Relaxed structures from a DFT study of Ta(NtBu)(NEt2)3 adsorbed on β-Si3N4(0001) with 6.0 F and 6.0 NH per nm²

They can include metastable forms and reference structures, such as a clean host or a free molecule. Learned potentials proposed many of the starting structures, and made any amorphous part.

A slab (C16F9H66N64Si45Ta), relaxed in r2SCAN+rVV10 with the first 60 atoms held:
201
Lattice="13.1581 0 0 -6.5791 11.3953 0 0 0 32" pbc="T T F"
H 10.907 0.976 5
H 6.859 1.361 5
H 1.971 1.461 5
H 4.328 4.775 5
H 0.28 5.159 5
H 8.55 5.26 5
H -2.251 8.573 5
H 6.859 8.957 5
H 1.971 9.058 5
H 4.546 1.866 5.36
H -0.657 2.727 5.36
H 9.268 3.005 5.359
H -2.033 5.664 5.36
H 5.922 6.525 5.36
H 2.689 6.803 5.359
H 4.546 9.463 5.36
H -0.657 10.323 5.36
H -3.89 10.602 5.359
N 8.772 0 6.197
Si 10.487 0.212 6.197
Si 7.731 1.379 6.197
Si 1.52 2.207 6.197
N -0.203 2.392 6.197
N 4.609 2.426 6.197
N 8.752 2.779 6.197
N 2.193 3.798 6.197
Si 3.908 4.011 6.197
Si 1.152 5.177 6.197
Si 8.099 6.006 6.197
N -1.97 6.225 6.197
N 6.376 6.191 6.197
N 2.173 6.577 6.197
N -4.386 7.597 6.197
Si -2.672 7.809 6.197
Si 7.731 8.975 6.197
Si 1.52 9.804 6.197
N -0.203 9.989 6.197
N 4.609 10.023 6.197
N -4.406 10.375 6.197
N 4.386 0 7.649
N 10.985 1.02 7.649
N 1.97 1.372 7.649
N 6.782 1.406 7.649
Si 5.059 1.591 7.649
Si -1.152 2.42 7.649
Si 9.251 3.586 7.649
N -2.193 3.799 7.649
N 4.406 4.818 7.649
N 0.203 5.205 7.649
N 8.549 5.171 7.649
Si -1.52 5.389 7.649
Si 5.427 6.218 7.649
Si 2.672 7.384 7.649
N 4.386 7.597 7.649
N -2.173 8.617 7.649
N 1.97 8.969 7.649
N 6.782 9.003 7.649
Si 5.059 9.188 7.649
Si -1.152 10.017 7.649
Si -3.908 11.183 7.649
N 8.772 0 9.104
Si 10.489 0.202 9.093
Si 7.738 1.385 9.091
Si 1.51 2.211 9.092
N -0.219 2.386 9.104
N 4.622 2.416 9.106
N 8.756 2.793 9.103
N 2.193 3.798 9.102
Si 3.91 4 9.093
Si 1.161 5.184 9.089
Si 8.088 6.01 9.091
N -1.961 6.215 9.101
N 6.359 6.185 9.105
N 2.177 6.593 9.105
N -4.387 7.598 9.104
Si -2.67 7.8 9.092
Si 7.738 8.984 9.094
Si 1.509 9.807 9.094
N -0.219 9.983 9.105
N 4.621 10.012 9.105
N -4.403 10.392 9.106
N 10.951 1.027 10.537
N 1.994 1.399 10.536
N 6.793 1.372 10.534
N 4.367 4.827 10.537
N 0.211 5.17 10.527
N 8.574 5.196 10.533
N -2.208 8.626 10.536
N 1.993 8.995 10.539
N 6.793 8.97 10.539
Si 5.076 1.591 10.576
Si -1.162 2.405 10.571
Si 9.244 3.602 10.568
Si -1.505 5.386 10.565
Si 5.416 6.202 10.573
Si 2.664 7.4 10.573
Si 5.077 9.185 10.573
Si -1.161 10.004 10.574
Si -3.913 11.2 10.574
N 4.387 0.001 10.676
N 10.965 3.796 10.671
N 4.386 7.596 10.678
N -0.142 2.352 11.947
N 8.687 2.745 11.944
N 6.44 6.144 11.947
N -1.976 6.294 11.937
N 2.098 6.545 11.946
N 4.615 10.096 11.949
Si 10.467 0.229 11.983
Si 7.732 1.349 11.974
Si 1.546 2.219 11.98
N 4.613 2.503 11.952
Si 3.882 4.029 11.983
Si 1.141 5.15 11.97
Si 8.127 6.017 11.975
Si -2.696 7.824 11.977
Si 7.727 8.951 11.985
Si 1.544 9.814 11.985
N -0.143 9.953 11.951
N -4.467 10.341 11.95
N 2.187 3.802 12.13
N 8.769 7.598 12.133
N 2.196 11.394 12.133
H 4.643 1.99 12.826
H -0.605 2.602 12.812
H 9.13 3.027 12.809
H -1.959 5.767 12.802
H 5.98 6.398 12.813
H 2.525 6.831 12.82
H 4.636 9.57 12.814
H -0.605 10.221 12.813
H -4.013 10.614 12.814
F 6.772 1.319 13.242
F 2.05 1.398 13.247
F 0.151 5.127 13.222
F 8.646 5.2 13.246
F 10.922 1.073 13.258
F 4.336 4.878 13.253
F -2.233 8.65 13.257
F 6.768 8.925 13.259
F 2.046 8.996 13.259
H 4.533 0.147 14.347
H 6.659 4.044 14.481
H 1.385 3.913 14.816
H 6.995 6.263 14.947
H 5.228 6.437 14.955
H 1.232 6.234 15.144
H 3.001 6.259 15.083
H -1.639 10.037 15.201
H 2.206 0.155 15.312
H 6.383 2.513 15.29
H 8.783 2.96 15.269
C -1.653 11.126 15.282
H 5.948 0.092 15.409
C 6.711 3.537 15.455
C 6.128 6.492 15.57
H 1.619 2.441 15.735
C 2.134 6.43 15.726
H -0.741 3.065 15.791
C 1.369 3.497 15.831
H 6.243 7.516 15.928
C 8.152 3.537 15.951
H 8.573 4.542 16.011
H 2.118 7.481 16.02
H -4.006 10.013 16.121
C -3.969 11.102 16.221
C -0.039 3.641 16.399
N 5.764 4.133 16.393
H -0.382 4.677 16.4
C 4.05 0.18 16.458
N 4.089 1.612 16.558
N 2.419 4.111 16.64
C 6.032 5.525 16.745
H 8.219 3.075 16.94
C 2.214 5.521 16.951
H -4.609 11.392 17.057
Ta 4.151 3.285 17.181
H 6.96 5.591 17.332
H -0.09 3.262 17.422
H 5.239 5.866 17.425
H 1.309 5.652 17.562
H 3.041 5.852 17.593
H -2.006 9.863 17.704
C -1.992 10.955 17.754
H -0.966 11.284 17.931
H -2.603 11.275 18.6
H 2.067 1.866 18.709
H 6.795 2.019 19.011
H 6.15 4.412 19.15
N 4.351 3.343 19.191
H 1.6 3.435 19.37
C 2.065 2.479 19.616
C 5.646 3.677 19.782
C 6.579 2.484 19.975
C 3.473 2.68 20.145
H 3.884 1.703 20.444
H 1.45 1.971 20.361
H 7.523 2.8 20.425
H 6.138 1.725 20.624
H 5.474 4.17 20.751
H 3.429 3.286 21.063

A slab (C16F9H66N64Si45Ta), relaxed in r2SCAN+rVV10 with the first 60 atoms held:
201
Lattice="13.1581 0 0 -6.5791 11.3953 0 0 0 32" pbc="T T F"
H 10.907 0.976 5
H 6.859 1.361 5
H 1.971 1.461 5
H 4.328 4.775 5
H 0.28 5.159 5
H 8.55 5.26 5
H -2.251 8.573 5
H 6.859 8.957 5
H 1.971 9.058 5
H 4.546 1.866 5.36
H -0.657 2.727 5.36
H 9.268 3.005 5.359
H -2.033 5.664 5.36
H 5.922 6.525 5.36
H 2.689 6.803 5.359
H 4.546 9.463 5.36
H -0.657 10.323 5.36
H -3.89 10.602 5.359
N 8.772 0 6.197
Si 10.487 0.212 6.197
Si 7.731 1.379 6.197
Si 1.52 2.207 6.197
N -0.203 2.392 6.197
N 4.609 2.426 6.197
N 8.752 2.779 6.197
N 2.193 3.798 6.197
Si 3.908 4.011 6.197
Si 1.152 5.177 6.197
Si 8.099 6.006 6.197
N -1.97 6.225 6.197
N 6.376 6.191 6.197
N 2.173 6.577 6.197
N -4.386 7.597 6.197
Si -2.672 7.809 6.197
Si 7.731 8.975 6.197
Si 1.52 9.804 6.197
N -0.203 9.989 6.197
N 4.609 10.023 6.197
N -4.406 10.375 6.197
N 4.386 0 7.649
N 10.985 1.02 7.649
N 1.97 1.372 7.649
N 6.782 1.406 7.649
Si 5.059 1.591 7.649
Si -1.152 2.42 7.649
Si 9.251 3.586 7.649
N -2.193 3.799 7.649
N 4.406 4.818 7.649
N 0.203 5.205 7.649
N 8.549 5.171 7.649
Si -1.52 5.389 7.649
Si 5.427 6.218 7.649
Si 2.672 7.384 7.649
N 4.386 7.597 7.649
N -2.173 8.617 7.649
N 1.97 8.969 7.649
N 6.782 9.003 7.649
Si 5.059 9.188 7.649
Si -1.152 10.017 7.649
Si -3.908 11.183 7.649
N 8.772 0 9.106
Si 10.488 0.202 9.094
Si 7.739 1.386 9.091
Si 1.509 2.211 9.09
N -0.219 2.386 9.105
N 4.62 2.416 9.104
N 8.756 2.794 9.103
N 2.192 3.799 9.103
Si 3.909 4 9.09
Si 1.16 5.184 9.093
Si 8.089 6.01 9.091
N -1.958 6.214 9.104
N 6.361 6.186 9.104
N 2.176 6.594 9.105
N -4.386 7.598 9.105
Si -2.669 7.799 9.092
Si 7.738 8.983 9.093
Si 1.509 9.807 9.093
N -0.218 9.984 9.104
N 4.621 10.012 9.105
N -4.402 10.391 9.104
N 10.948 1.027 10.539
N 1.995 1.398 10.531
N 6.792 1.375 10.533
N 4.369 4.828 10.53
N 0.214 5.169 10.537
N 8.577 5.197 10.532
N -2.207 8.626 10.536
N 1.994 8.996 10.539
N 6.793 8.969 10.539
Si 5.075 1.592 10.574
Si -1.162 2.404 10.573
Si 9.245 3.601 10.569
Si -1.502 5.386 10.569
Si 5.419 6.203 10.572
Si 2.664 7.4 10.574
Si 5.076 9.186 10.573
Si -1.162 10.005 10.571
Si -3.913 11.199 10.571
N 4.387 0.002 10.675
N -2.192 3.797 10.674
N 4.387 7.596 10.678
N -0.14 2.35 11.946
N 4.61 2.506 11.948
N 8.688 2.744 11.944
N 6.445 6.144 11.946
N -1.966 6.296 11.943
N 2.104 6.543 11.948
N -0.142 9.954 11.946
N 4.61 10.098 11.948
N -4.466 10.338 11.946
Si 10.462 0.231 11.985
Si 7.724 1.354 11.976
Si 1.547 2.216 11.975
Si 3.881 4.032 11.974
Si 1.144 5.149 11.984
Si 8.133 6.015 11.978
Si -2.692 7.825 11.979
Si 7.729 8.948 11.982
Si 1.545 9.815 11.984
N 8.768 0.003 12.143
N 2.191 3.798 12.135
N -4.384 7.597 12.134
H 4.625 1.987 12.82
H -0.601 2.589 12.816
H 9.15 3.004 12.808
H -1.945 5.771 12.809
H 5.978 6.373 12.814
H 2.549 6.82 12.814
H 4.628 9.57 12.812
H -0.6 10.234 12.806
H -4.018 10.62 12.811
F 6.744 1.338 13.234
F 2.057 1.38 13.231
F 4.339 4.912 13.22
F 8.658 5.197 13.243
F 10.922 1.075 13.258
F 0.183 5.126 13.256
F -2.228 8.656 13.258
F 6.772 8.923 13.259
F 2.051 8.993 13.254
H -2.431 10.958 14.519
H 6.873 3.903 14.558
H -0.61 9.546 14.925
H 0.338 11.051 14.881
H 1.441 2.956 14.958
H 8.954 3.18 15.098
H 2.838 5.039 15.066
H 8.374 1.507 15.165
H 5.371 4.381 15.323
H 6.907 6.287 15.308
H -4.342 9.559 15.312
H 2.955 0.518 15.392
C 6.424 4.191 15.519
C 0.009 10.225 15.515
C -2.874 11.132 15.515
C 8.78 2.327 15.759
H 0.889 9.665 15.835
C 1.149 3.101 15.998
H 0.23 3.693 16.026
C 7.084 5.474 16.017
H -2.836 9.011 16.036
C -3.538 9.846 15.994
C 2.545 5.175 16.108
H 8.166 5.374 16.123
H 1.652 5.804 16.143
H 9.747 2.017 16.161
N 4.715 0.259 16.424
H 0.952 2.122 16.441
N 6.482 3.078 16.464
H 3.357 5.689 16.628
N 3.468 3.008 16.701
C -0.753 10.753 16.724
C 2.276 3.811 16.758
C 7.828 2.705 16.891
H 6.67 5.773 16.983
H -3.968 9.989 16.987
Ta 4.913 2.079 17.193
H -1.107 9.904 17.327
H -0.049 11.292 17.377
H 8.279 3.521 17.476
H 7.747 1.863 17.589
C 1.855 4.014 18.219
H 0.928 4.591 18.283
H 1.7 3.047 18.702
H 5.015 4.614 18.664
H 2.633 4.549 18.767
N 5.04 1.904 19.199
H 6.622 4.166 19.244
H -1.576 11.208 19.19
H 2.627 0.527 19.3
C 5.581 4.3 19.546
C 4.714 0.636 19.847
C 5.016 3.02 20.136
C 3.238 0.474 20.204
H 5.532 5.108 20.278
H 3.994 3.213 20.493
H -3.518 10.904 20.684
H 5.325 0.535 20.756
H 2.899 1.253 20.889
H 5.605 2.744 21.025

A slab (C16F9H66N64Si45Ta), relaxed in r2SCAN+rVV10 with the first 60 atoms held:
201
Lattice="13.1581 0 0 -6.5791 11.3953 0 0 0 32" pbc="T T F"
H 10.907 0.976 5
H 6.859 1.361 5
H 1.971 1.461 5
H 4.328 4.775 5
H 0.28 5.159 5
H 8.55 5.26 5
H -2.251 8.573 5
H 6.859 8.957 5
H 1.971 9.058 5
H 4.546 1.866 5.36
H -0.657 2.727 5.36
H 9.268 3.005 5.359
H -2.033 5.664 5.36
H 5.922 6.525 5.36
H 2.689 6.803 5.359
H 4.546 9.463 5.36
H -0.657 10.323 5.36
H -3.89 10.602 5.359
N 8.772 0 6.197
Si 10.487 0.212 6.197
Si 7.731 1.379 6.197
Si 1.52 2.207 6.197
N -0.203 2.392 6.197
N 4.609 2.426 6.197
N 8.752 2.779 6.197
N 2.193 3.798 6.197
Si 3.908 4.011 6.197
Si 1.152 5.177 6.197
Si 8.099 6.006 6.197
N -1.97 6.225 6.197
N 6.376 6.191 6.197
N 2.173 6.577 6.197
N -4.386 7.597 6.197
Si -2.672 7.809 6.197
Si 7.731 8.975 6.197
Si 1.52 9.804 6.197
N -0.203 9.989 6.197
N 4.609 10.023 6.197
N -4.406 10.375 6.197
N 4.386 0 7.649
N 10.985 1.02 7.649
N 1.97 1.372 7.649
N 6.782 1.406 7.649
Si 5.059 1.591 7.649
Si -1.152 2.42 7.649
Si 9.251 3.586 7.649
N -2.193 3.799 7.649
N 4.406 4.818 7.649
N 0.203 5.205 7.649
N 8.549 5.171 7.649
Si -1.52 5.389 7.649
Si 5.427 6.218 7.649
Si 2.672 7.384 7.649
N 4.386 7.597 7.649
N -2.173 8.617 7.649
N 1.97 8.969 7.649
N 6.782 9.003 7.649
Si 5.059 9.188 7.649
Si -1.152 10.017 7.649
Si -3.908 11.183 7.649
N 8.772 0.001 9.104
Si 10.489 0.202 9.093
Si 7.739 1.386 9.092
Si 1.51 2.211 9.093
N -0.219 2.386 9.104
N 4.621 2.416 9.104
N 8.756 2.795 9.104
N 2.193 3.798 9.104
Si 3.91 4 9.093
Si 1.16 5.184 9.092
Si 8.087 6.009 9.093
N -1.958 6.214 9.103
N 6.359 6.186 9.105
N 2.177 6.593 9.105
N 8.771 7.597 9.105
Si -2.671 7.798 9.091
Si 7.737 8.982 9.093
Si 1.51 9.808 9.092
N -0.218 9.984 9.103
N 4.622 10.013 9.105
N -4.405 10.391 9.104
N 10.95 1.027 10.538
N 1.993 1.398 10.537
N 6.793 1.373 10.536
N 4.373 4.825 10.538
N 0.216 5.17 10.535
N 8.569 5.197 10.538
N -2.21 8.623 10.534
N 1.994 8.997 10.536
N 6.793 8.971 10.539
Si 5.076 1.585 10.568
Si -1.162 2.406 10.572
Si 9.246 3.604 10.57
Si -1.5 5.388 10.57
Si 5.415 6.206 10.571
Si 2.663 7.402 10.573
Si 5.075 9.187 10.573
Si -1.165 10.002 10.567
Si -3.916 11.199 10.57
N -2.192 3.799 10.672
N 4.385 7.598 10.674
N -2.195 11.394 10.667
N -0.14 2.354 11.946
N 4.609 2.49 11.943
N 8.694 2.745 11.944
N 6.435 6.161 11.947
N -1.971 6.296 11.942
N 2.108 6.543 11.948
N -0.146 9.955 11.94
N 4.609 10.096 11.95
N -4.469 10.342 11.946
Si 10.463 0.23 11.984
Si 7.728 1.356 11.98
Si 1.547 2.218 11.983
Si 3.889 4.021 11.979
Si 1.15 5.148 11.98
Si 8.121 6.018 11.983
Si -2.695 7.825 11.978
Si 7.728 8.95 11.983
Si 1.539 9.818 11.979
N 8.769 0.002 12.138
N 2.197 3.798 12.135
N -4.387 7.597 12.138
H 4.644 1.972 12.812
H -0.604 2.611 12.809
H 9.136 3.027 12.81
H -1.967 5.767 12.807
H 5.974 6.439 12.806
H 2.533 6.839 12.819
H 4.632 9.569 12.815
H -0.61 10.173 12.814
H -4.022 10.621 12.811
F 0.182 5.11 13.244
F -2.232 8.681 13.243
F 2.028 8.991 13.249
F 10.926 1.076 13.254
F 2.046 1.401 13.258
F 6.773 1.356 13.257
F 4.367 4.841 13.26
F 8.611 5.194 13.257
F 6.771 8.93 13.258
H 3.694 8.164 14.563
H -1.485 6.447 14.709
H 0.572 10.744 14.682
H 2.497 5.711 14.842
H 4.567 6.636 14.789
H 8.923 0.452 15.135
H -0.466 9.377 15.074
H 4.819 0.077 15.164
C 4.357 7.612 15.232
H -2.866 5.46 15.268
H 5.3 8.154 15.317
C -1.875 5.842 15.53
C 0.008 10.267 15.495
H 3.395 10.485 15.518
H -1.196 5 15.676
H -2.655 8.462 15.729
H 2.965 3.556 15.947
C 2.261 5.593 15.91
H 1.215 5.29 15.959
C -1.07 11.231 15.979
C 2.848 11.327 15.951
H 5.932 0.778 16.335
H 10.148 0.627 16.387
H 4.209 4.726 16.372
H -3.945 7.425 16.364
C 3.148 4.492 16.479
N 0.927 9.825 16.533
N 2.372 6.871 16.599
C 3.707 7.463 16.604
C -2.954 7.838 16.573
C -1.934 6.712 16.791
H -1.645 10.78 16.79
N -0.633 7.269 17.026
C 1.859 10.843 17.007
H 3.634 8.465 17.051
H 4.381 6.896 17.265
H 7.894 0.31 17.419
Ta 0.94 8.016 17.384
H 2.936 4.335 17.539
H -3.025 8.469 17.461
H 9.826 5.402 17.824
H 2.415 10.425 17.857
C -2.353 5.859 17.993
H -1.621 5.068 18.165
H -2.408 6.476 18.892
H -1.448 8.879 19.038
H 3.255 8.132 19.167
N 1.171 8.179 19.37
H 2.547 5.812 19.728
C 2.496 7.957 19.938
H -0.613 10.201 19.859
C -1 9.188 19.984
C 0.116 8.235 20.378
C 2.698 6.558 20.51
H -0.304 7.238 20.57
H 2.684 8.709 20.72
H -1.784 9.203 20.744
H 3.707 6.443 20.912
H 1.989 6.356 21.315
H 0.559 8.574 21.325

A slab (C16F9H66N64Si45Ta), relaxed in r2SCAN+rVV10 with the first 60 atoms held:
201
Lattice="13.1581 0 0 -6.5791 11.3953 0 0 0 32" pbc="T T F"
H 10.907 0.976 5
H 6.859 1.361 5
H 1.971 1.461 5
H 4.328 4.775 5
H 0.28 5.159 5
H 8.55 5.26 5
H -2.251 8.573 5
H 6.859 8.957 5
H 1.971 9.058 5
H 4.546 1.866 5.36
H -0.657 2.727 5.36
H 9.268 3.005 5.359
H -2.033 5.664 5.36
H 5.922 6.525 5.36
H 2.689 6.803 5.359
H 4.546 9.463 5.36
H -0.657 10.323 5.36
H -3.89 10.602 5.359
N 8.772 0 6.197
Si 10.487 0.212 6.197
Si 7.731 1.379 6.197
Si 1.52 2.207 6.197
N -0.203 2.392 6.197
N 4.609 2.426 6.197
N 8.752 2.779 6.197
N 2.193 3.798 6.197
Si 3.908 4.011 6.197
Si 1.152 5.177 6.197
Si 8.099 6.006 6.197
N -1.97 6.225 6.197
N 6.376 6.191 6.197
N 2.173 6.577 6.197
N -4.386 7.597 6.197
Si -2.672 7.809 6.197
Si 7.731 8.975 6.197
Si 1.52 9.804 6.197
N -0.203 9.989 6.197
N 4.609 10.023 6.197
N -4.406 10.375 6.197
N 4.386 0 7.649
N 10.985 1.02 7.649
N 1.97 1.372 7.649
N 6.782 1.406 7.649
Si 5.059 1.591 7.649
Si -1.152 2.42 7.649
Si 9.251 3.586 7.649
N -2.193 3.799 7.649
N 4.406 4.818 7.649
N 0.203 5.205 7.649
N 8.549 5.171 7.649
Si -1.52 5.389 7.649
Si 5.427 6.218 7.649
Si 2.672 7.384 7.649
N 4.386 7.597 7.649
N -2.173 8.617 7.649
N 1.97 8.969 7.649
N 6.782 9.003 7.649
Si 5.059 9.188 7.649
Si -1.152 10.017 7.649
Si -3.908 11.183 7.649
N 8.772 0 9.102
Si 10.489 0.202 9.093
Si 7.74 1.385 9.091
Si 1.509 2.212 9.09
N -0.219 2.387 9.105
N 4.62 2.416 9.102
N 8.757 2.794 9.106
N 2.193 3.799 9.104
Si 3.909 4.001 9.092
Si 1.16 5.185 9.094
Si 8.089 6.008 9.094
N -1.957 6.213 9.106
N 6.361 6.184 9.105
N 2.177 6.593 9.105
N -4.386 7.596 9.104
Si -2.669 7.798 9.093
Si 7.738 8.981 9.09
Si 1.51 9.808 9.091
N -0.219 9.983 9.104
N 4.621 10.012 9.106
N -4.404 10.39 9.103
N 10.95 1.028 10.538
N 1.996 1.398 10.53
N 6.79 1.371 10.531
N 4.373 4.825 10.536
N 0.216 5.17 10.54
N 8.575 5.197 10.539
N -2.209 8.623 10.537
N 1.993 8.995 10.534
N 6.792 8.966 10.531
Si 5.074 1.585 10.566
Si -1.16 2.403 10.575
Si 9.245 3.601 10.574
Si -1.501 5.386 10.574
Si 5.418 6.205 10.573
Si 2.665 7.4 10.573
Si 5.075 9.185 10.574
Si -1.165 10.002 10.569
Si -3.917 11.197 10.569
N -2.191 3.797 10.679
N 4.386 7.596 10.673
N -2.197 11.393 10.67
N -0.133 2.344 11.948
N 4.608 2.493 11.939
N 8.681 2.746 11.948
N 6.438 6.151 11.949
N -1.964 6.298 11.949
N -0.145 9.955 11.942
N -4.479 10.341 11.945
Si 10.464 0.227 11.982
Si 7.724 1.351 11.975
Si 1.555 2.221 11.973
Si 3.89 4.024 11.979
Si 1.151 5.153 11.985
Si 8.125 6.014 11.985
N 2.112 6.544 11.95
Si -2.692 7.826 11.983
Si 7.726 8.942 11.973
Si 1.541 9.816 11.976
N 4.611 10.095 11.95
N 8.77 0.002 12.124
N 2.197 3.801 12.135
N -4.384 7.595 12.135
H 4.624 1.966 12.804
H -0.591 2.599 12.816
H 9.11 3.031 12.821
H -1.941 5.773 12.815
H 5.972 6.396 12.815
H 2.556 6.827 12.818
H 4.645 9.584 12.826
H -0.608 10.198 12.81
H -4.036 10.623 12.811
F 6.754 1.324 13.243
F 2.09 1.402 13.235
F 6.753 8.905 13.234
F 2.026 8.992 13.246
F 10.922 1.07 13.255
F 4.367 4.844 13.257
F 0.192 5.123 13.259
F 8.625 5.196 13.26
F -2.236 8.672 13.257
H 3.994 7.639 14.376
H 0.407 0.128 14.547
H 8.323 0.062 14.808
H 0.618 2.405 14.971
H -1.154 2.451 15.033
H 9.783 2.432 15.134
H 3.593 6.132 15.23
H 8.023 2.294 15.25
C 3.618 7.221 15.316
H 6.337 7.644 15.274
H -3.964 10.6 15.31
H 6.828 10.006 15.41
H 2.602 7.591 15.468
C -6.063 11.053 15.534
C -0.242 2.585 15.617
H 2.067 9.94 15.617
H -0.323 10.432 15.734
C 8.931 2.52 15.812
C 1.762 10.971 15.791
H 2.325 0.795 16.008
H -0.191 3.622 15.954
C -4.613 11.159 15.991
H 5.998 6.098 16.08
H 8.86 3.555 16.152
C 5.961 7.186 16.191
C 0.355 10.998 16.379
N 12.713 0.226 16.475
H 6.537 0.617 16.458
C 4.527 7.658 16.471
N 9.366 0.186 16.634
N 4.506 9.089 16.581
C -0.237 1.632 16.808
C 9.103 1.574 16.999
H 6.62 7.476 17.012
H -4.492 10.734 16.99
Ta 4.51 10.761 17.217
H 0.706 1.753 17.36
H 0.332 10.544 17.371
H -1.022 1.936 17.515
H 8.213 1.638 17.642
H 9.933 1.927 17.624
H 4.072 5.932 17.726
C 4.03 7.024 17.776
H 2.997 7.321 17.971
H 4.648 7.361 18.611
H 2.32 9.489 18.759
H 7.033 9.344 19.012
H -0.021 0.381 19.192
N 4.691 10.83 19.229
H 1.946 11.089 19.404
C 2.355 10.11 19.659
C 6.01 11.068 19.819
C 6.859 9.809 19.985
C 3.772 10.231 20.188
H 1.711 9.646 20.409
H -5.33 10.053 20.428
H 4.121 9.234 20.497
H 6.373 9.075 20.629
H 12.454 0.159 20.796
H 3.764 10.848 21.1
